Relaxed surfaces of Pd6Se (Pnma)

Miller indices refer to the conventional cell with roughly a = 9.9 Å, b = 8.9 Å, c = 5.2 Å. A slab's termination, or an adsorbate's site, needn't be the most stable one. Unless it was free, the lattice is the bulk crystal's, which may come from another functional.

A (010) slab (48 Pd and 8 Se atoms), relaxed in r2SCAN with the first 28 atoms held:
56
Lattice="5.1879 0 0 0 9.7247 0 0 0 30.9214" pbc="T T F"
Pd 0.623 2.212 11.564
Pd 1.971 7.075 11.564
Pd 3.895 0.207 11.658
Pd 3.887 5.069 11.658
Pd 2.762 2.184 13.249
Se 4.735 3.51 13.249
Pd 1.588 4.799 13.249
Pd 5.02 7.046 13.249
Se 3.047 8.372 13.249
Pd 1.006 9.661 13.249
Pd 3.895 0.207 14.839
Pd 3.887 5.069 14.839
Pd 0.623 2.212 14.934
Pd 1.971 7.075 14.934
Pd 3.217 2.65 15.987
Pd 4.565 7.512 15.987
Pd 1.301 4.656 16.082
Pd 1.293 9.518 16.082
Pd 4.182 0.063 17.673
Se 2.141 1.352 17.673
Pd 0.168 2.678 17.673
Pd 3.6 4.926 17.673
Se 0.453 6.215 17.673
Pd 2.426 7.541 17.673
Pd 1.301 4.656 19.263
Pd 1.293 9.518 19.263
Pd 3.217 2.65 19.358
Pd 4.565 7.512 19.358
Se 2.559 1.251 7.191
Se 0.035 6.113 7.191
Pd 4.082 3.003 7.798
Pd 1.527 4.308 7.796
Pd 3.7 7.865 7.798
Pd 1.067 9.171 7.796
Pd 3.943 0.443 9.006
Pd 1.118 1.99 8.96
Pd 3.839 5.305 9.006
Pd 1.476 6.852 8.96
Pd 3.299 2.709 10.442
Pd 4.483 7.572 10.442
Pd 1.228 4.622 10.474
Pd 1.366 9.485 10.474
Pd 3.822 0.24 20.447
Pd 3.96 5.102 20.447
Pd 0.705 2.153 20.479
Pd 1.889 7.015 20.479
Pd 1.349 4.42 21.915
Pd 1.245 9.282 21.915
Pd 3.712 2.873 21.961
Pd 4.07 7.735 21.961
Pd 4.121 0.554 23.125
Pd 1.488 1.86 23.124
Pd 3.66 5.416 23.125
Pd 1.106 6.722 23.124
Se 5.153 3.612 23.73
Se 2.629 8.474 23.73

A (210) slab (72 Pd and 12 Se atoms), relaxed in r2SCAN with the first 36 atoms held:
84
Lattice="5.1879 0 0 0 20.1911 0 0 0 27.1877" pbc="T T F"
Pd 1.301 1.698 11.345
Pd 1.293 11.793 11.345
Pd 1.971 6.823 11.401
Pd 0.623 16.918 11.401
Pd 4.565 7.957 11.525
Pd 3.217 18.052 11.525
Pd 3.887 2.986 11.581
Pd 3.895 13.082 11.581
Pd 2.426 9.447 12.312
Pd 0.168 19.543 12.312
Pd 1.588 4.25 12.584
Pd 1.006 14.345 12.584
Pd 3.217 0.815 13.148
Pd 3.887 5.774 13.113
Pd 4.565 10.91 13.148
Pd 3.895 15.869 13.113
Se 0.453 8.809 13.474
Se 2.141 18.904 13.474
Se 4.735 3.629 13.714
Se 3.047 13.724 13.714
Pd 0.623 1.527 14.039
Pd 1.971 11.623 14.039
Pd 1.301 6.664 14.074
Pd 1.293 16.759 14.074
Pd 3.6 8.188 14.604
Pd 4.182 18.283 14.604
Pd 2.762 2.99 14.876
Pd 5.02 13.086 14.876
Pd 1.301 9.451 15.606
Pd 1.293 19.547 15.606
Pd 0.623 4.481 15.662
Pd 1.971 14.576 15.662
Pd 3.895 0.644 15.843
Pd 3.217 5.615 15.786
Pd 3.887 10.74 15.843
Pd 4.565 15.71 15.786
Se 1.797 1.187 6.987
Pd 0.625 19.349 7.428
Pd 2.093 14.975 7.916
Se 4.515 15.508 7.867
Pd 3.287 19.804 8.04
Pd 4.674 4.224 8.12
Se 2.78 5.741 8.428
Se 2.517 10.592 8.398
Pd 0.252 1.696 8.775
Pd 2.889 2.334 8.844
Pd 0.552 12.054 8.821
Pd 2.002 17.377 8.86
Pd 0.653 6.836 8.992
Pd 3.339 8.023 9.136
Pd 3.134 12.87 9.08
Pd 4.583 17.586 9.093
Pd 1.478 4.256 9.921
Pd 1.058 9.372 9.894
Pd 0.218 14.569 9.865
Pd 1.248 19.57 10.009
Pd 3.911 10.569 10.391
Pd 3.765 0.413 10.532
Pd 4.084 5.447 10.454
Pd 2.841 15.428 10.571
Pd 2.347 17.201 16.616
Pd 1.104 6.99 16.734
Pd 1.423 12.025 16.655
Pd 1.277 1.869 16.797
Pd 3.94 13.058 17.179
Pd 4.13 3.065 17.294
Pd 3.71 8.182 17.267
Pd 4.97 18.06 17.322
Pd 1.849 4.414 18.052
Pd 0.605 15.042 18.095
Pd 2.054 19.759 18.108
Pd 4.535 5.602 18.196
Pd 2.299 10.103 18.343
Pd 3.185 15.252 18.327
Pd 4.636 0.383 18.367
Pd 4.936 10.741 18.413
Se 2.671 1.846 18.79
Se 2.408 6.696 18.759
Pd 0.514 8.214 19.067
Pd 1.901 12.825 19.147
Se 0.673 17.121 19.321
Pd 3.095 17.653 19.271
Pd 4.563 13.279 19.76
Se 3.391 11.25 20.2

A (100) slab (96 Pd and 16 Se atoms), relaxed in r2SCAN with the first 58 atoms held:
112
Lattice="5.1879 0 0 0 17.6949 0 0 0 33.7294" pbc="T T F"
Se 3.047 2.212 12.002
Se 3.047 11.059 12.002
Pd 2.426 6.636 12.834
Pd 2.426 15.483 12.834
Pd 4.565 4.95 12.862
Pd 4.565 8.321 12.862
Pd 4.565 13.798 12.862
Pd 4.565 17.168 12.862
Pd 1.971 0.527 13.3
Pd 5.02 2.212 13.328
Pd 1.971 3.897 13.3
Pd 1.971 9.374 13.3
Pd 5.02 11.059 13.328
Pd 1.971 12.744 13.3
Se 0.453 6.636 14.16
Se 0.453 15.483 14.16
Pd 3.887 0.621 15.305
Pd 3.887 3.802 15.305
Pd 3.887 9.469 15.305
Pd 3.887 12.65 15.305
Pd 3.6 6.636 15.449
Pd 3.6 15.483 15.449
Pd 1.588 2.212 15.576
Pd 1.588 11.059 15.576
Pd 1.301 5.045 15.719
Pd 1.301 8.226 15.719
Pd 1.301 13.893 15.719
Pd 1.301 17.073 15.719
Se 4.735 2.212 16.865
Se 4.735 11.059 16.865
Pd 3.217 4.95 17.725
Pd 0.168 6.636 17.696
Pd 3.217 8.321 17.725
Pd 3.217 13.798 17.725
Pd 0.168 15.483 17.696
Pd 3.217 17.168 17.725
Pd 0.623 0.527 18.162
Pd 2.762 2.212 18.191
Pd 0.623 3.897 18.162
Pd 0.623 9.374 18.162
Pd 2.762 11.059 18.191
Pd 0.623 12.744 18.162
Se 2.141 6.636 19.022
Se 2.141 15.483 19.022
Pd 3.895 0.621 20.168
Pd 3.895 3.802 20.168
Pd 3.895 9.469 20.168
Pd 3.895 12.65 20.168
Pd 4.182 6.636 20.311
Pd 4.182 15.483 20.311
Pd 1.006 2.212 20.438
Pd 1.006 11.059 20.438
Pd 1.293 5.045 20.581
Pd 1.293 8.226 20.581
Pd 1.293 13.893 20.581
Pd 1.293 17.073 20.581
Se 3.047 2.212 21.727
Se 3.047 11.059 21.727
Se 0.779 11.059 6.815
Pd 4.629 8.429 8.192
Pd 4.629 13.69 8.192
Pd 0.441 0.938 8.338
Pd 0.441 3.486 8.338
Pd 3.046 4.892 8.352
Pd 3.046 17.227 8.352
Pd 2.907 2.212 8.499
Pd 0.447 6.039 8.543
Pd 1.86 9.661 8.458
Pd 4.329 11.059 8.478
Pd 1.86 12.458 8.458
Pd 0.447 16.08 8.543
Se 2.545 7.26 8.606
Se 2.545 14.859 8.606
Pd 4.062 0.664 10.529
Pd 4.062 3.76 10.529
Pd 3.795 9.378 10.545
Pd 3.795 12.74 10.545
Pd 3.904 6.573 10.573
Pd 3.904 15.546 10.573
Pd 1.133 2.212 10.679
Pd 1.234 7.984 10.65
Pd 1.234 14.135 10.65
Pd 1.377 5.026 10.836
Pd 0.936 11.059 10.764
Pd 1.377 17.093 10.836
Pd 4.461 5.068 22.53
Pd 4.461 17.051 22.53
Pd 2.019 6.607 22.739
Pd 4.487 8.164 22.66
Pd 4.487 13.955 22.66
Pd 2.019 15.511 22.739
Pd 1.893 0.575 22.971
Pd 1.893 3.849 22.971
Pd 1.939 9.388 22.957
Pd 1.939 12.731 22.957
Pd 4.961 11.059 23.065
Pd 4.852 2.212 23.35
Se 0.084 6.501 24.289
Se 0.084 15.617 24.289
Pd 3.887 0.189 25.092
Pd 3.887 4.235 25.092
Pd 3.651 9.704 25.055
Pd 3.651 12.415 25.055
Pd 3.123 6.959 25.171
Pd 1.29 11.059 25.21
Pd 3.123 15.16 25.171
Pd 1.985 2.212 25.252
Pd 0.917 8.485 25.256
Pd 0.917 13.634 25.256
Pd 1.324 4.869 25.437
Pd 1.324 17.25 25.437
Se 4.865 2.212 25.968

A (101) slab (72 Pd and 12 Se atoms), relaxed in r2SCAN with the first 28 atoms held:
84
Lattice="8.8475 0 0 0 11.022 0 0 0 27.0279" pbc="T T F"
Pd 4.95 2.245 11.717
Pd 8.321 2.245 11.717
Pd 6.636 4.982 12.083
Pd 2.212 10.605 12.142
Pd 2.212 2.442 12.338
Pd 0.621 4.72 12.269
Pd 3.802 4.72 12.269
Se 6.636 8.821 12.478
Pd 5.045 10.596 12.463
Pd 8.226 10.596 12.463
Pd 2.212 7.795 12.635
Pd 4.95 7.17 12.816
Pd 8.321 7.17 12.816
Se 6.636 2.884 13.277
Se 2.212 5.697 13.751
Pd 0.527 1.41 14.212
Pd 3.897 1.41 14.212
Pd 6.636 0.785 14.393
Pd 0.621 9.006 14.564
Pd 3.802 9.006 14.564
Se 2.212 10.781 14.55
Pd 6.636 6.138 14.69
Pd 5.045 3.86 14.759
Pd 8.226 3.86 14.759
Pd 2.212 3.598 14.945
Pd 6.636 8.997 14.886
Pd 0.527 6.335 15.311
Pd 3.897 6.335 15.311
Se 6.636 0.403 7.054
Pd 4.663 4.471 7.35
Pd 8.609 4.471 7.35
Pd 2.212 2.714 7.621
Pd 6.636 7.793 7.599
Pd 2.212 0.036 7.945
Pd 2.212 5.41 7.887
Pd 0.371 7.279 8.048
Pd 4.052 7.279 8.048
Pd 5.081 1.85 8.201
Pd 8.191 1.85 8.201
Se 6.636 5.498 8.18
Pd 5.121 9.975 8.26
Pd 8.15 9.975 8.26
Se 2.212 8.741 8.51
Pd 6.636 3.552 9.719
Pd 0.663 3.863 9.75
Pd 3.761 3.863 9.75
Se 2.212 2.079 9.945
Pd 0.603 0.356 10.143
Pd 3.821 0.356 10.143
Pd 6.636 0.541 10.234
Pd 5.195 6.177 10.172
Pd 8.076 6.177 10.172
Pd 6.636 8.627 10.159
Pd 2.212 6.21 10.428
Pd 0.696 8.671 10.483
Pd 3.727 8.671 10.483
Pd 5.12 10.931 16.545
Pd 8.151 10.931 16.545
Pd 6.636 2.37 16.6
Pd 2.212 8.039 16.794
Pd 0.771 2.403 16.856
Pd 3.653 2.403 16.856
Pd 5.026 8.224 16.885
Pd 8.245 8.224 16.885
Pd 2.212 10.975 16.869
Se 6.636 6.501 17.083
Pd 5.087 4.717 17.278
Pd 8.185 4.717 17.278
Pd 2.212 5.028 17.309
Se 6.636 10.862 18.518
Se 2.212 3.082 18.848
Pd 0.657 6.73 18.827
Pd 3.767 6.73 18.827
Pd 0.697 9.627 18.768
Pd 3.727 9.627 18.768
Pd 4.795 1.301 18.98
Pd 8.476 1.301 18.98
Pd 6.636 3.17 19.141
Pd 6.636 8.544 19.082
Pd 2.212 0.787 19.429
Pd 6.636 5.866 19.407
Pd 0.239 4.109 19.678
Pd 4.185 4.109 19.678
Se 2.212 8.177 19.974
